Relaxed structures: Fm-3m TiN(100) on I4/mmm Ba2ZnN2(001)

2 cells of TiN(100) on 1 of Ba2ZnN2(001), with [010] along [010]; the film is strained by −2.1% and −2.1% in the plane and +0.9% along its normal. The learned potential PET-MAD placed the film on the substrate, for up to three pairs of terminations. DFT then relaxed up to 6 Å on each side of the interface, with the rest of the substrate held and the rest of the film rigid, and the same atoms of each slab alone.

The interface (8 Ba, 20 N, 12 Ti and 4 Zn atoms), relaxed in r2SCAN+rVV10:
44
Lattice="4.1458 0 0 0 4.1458 0 0 0 50.4" pbc="T T F"
Ba 0.011 4.144 6.892
N 2.083 2.071 7.279
Zn 2.076 2.073 9.084
N 2.069 2.079 10.902
Ba 4.143 4.145 11.042
Ba 2.073 2.073 13.476
N 0 0 13.658
Zn 0 0 15.482
N 0 0 17.306
Ba 2.073 2.073 17.488
Ba 0 0 19.933
N 2.073 2.073 20.115
Zn 2.073 2.073 21.939
N 2.073 2.073 23.763
Ba 0 0 23.945
Ba 2.075 2.074 26.381
N 0.003 0.003 26.603
Zn 0.004 0.003 28.403
Ba 2.076 2.072 30.059
N 0.005 0.005 30.292
Ti 0.005 0.004 32.182
N 2.078 0.005 32.709
N 0.005 2.078 32.709
Ti 2.078 2.078 32.979
N 0.004 0.004 34.916
Ti 2.077 0.004 34.926
Ti 0.004 2.077 34.926
N 2.076 2.077 34.923
Ti 2.077 2.077 37.019
Ti 0.003 0.004 37.055
N 2.076 0.005 37.077
N 0.004 2.077 37.077
N 0.005 0.004 39.185
Ti 2.077 0.005 39.218
Ti 0.004 2.078 39.218
N 2.078 2.077 39.185
Ti 0.002 0.002 41.308
N 2.076 0.002 41.33
N 0.003 2.075 41.33
Ti 2.075 2.075 41.308
Ti 2.077 0.002 43.331
Ti 0.004 2.075 43.331
N 0.004 0.004 43.538
N 2.077 2.077 43.538

The strained slab of Fm-3m TiN(100) alone (12 N and 12 Ti atoms), relaxed in r2SCAN+rVV10:
24
Lattice="4.1458 0 0 0 4.1458 0 0 0 24" pbc="T T F"
N 2.086 0.015 6.617
N 0.013 2.088 6.617
Ti 0.013 0.015 6.795
Ti 2.086 2.088 6.795
N 0.013 0.015 8.776
N 2.086 2.088 8.776
Ti 2.086 0.015 8.854
Ti 0.013 2.088 8.854
Ti 0.013 0.015 10.902
Ti 2.086 2.088 10.902
N 2.086 0.015 10.973
N 0.013 2.088 10.973
N 0.014 0.015 13.051
Ti 2.086 0.016 13.084
Ti 0.013 2.089 13.084
N 2.087 2.088 13.051
Ti 0.01 0.013 15.173
N 2.085 0.013 15.196
N 0.012 2.086 15.196
Ti 2.083 2.086 15.173
Ti 2.085 0.013 17.197
Ti 0.013 2.086 17.197
N 0.013 0.015 17.404
N 2.086 2.088 17.404
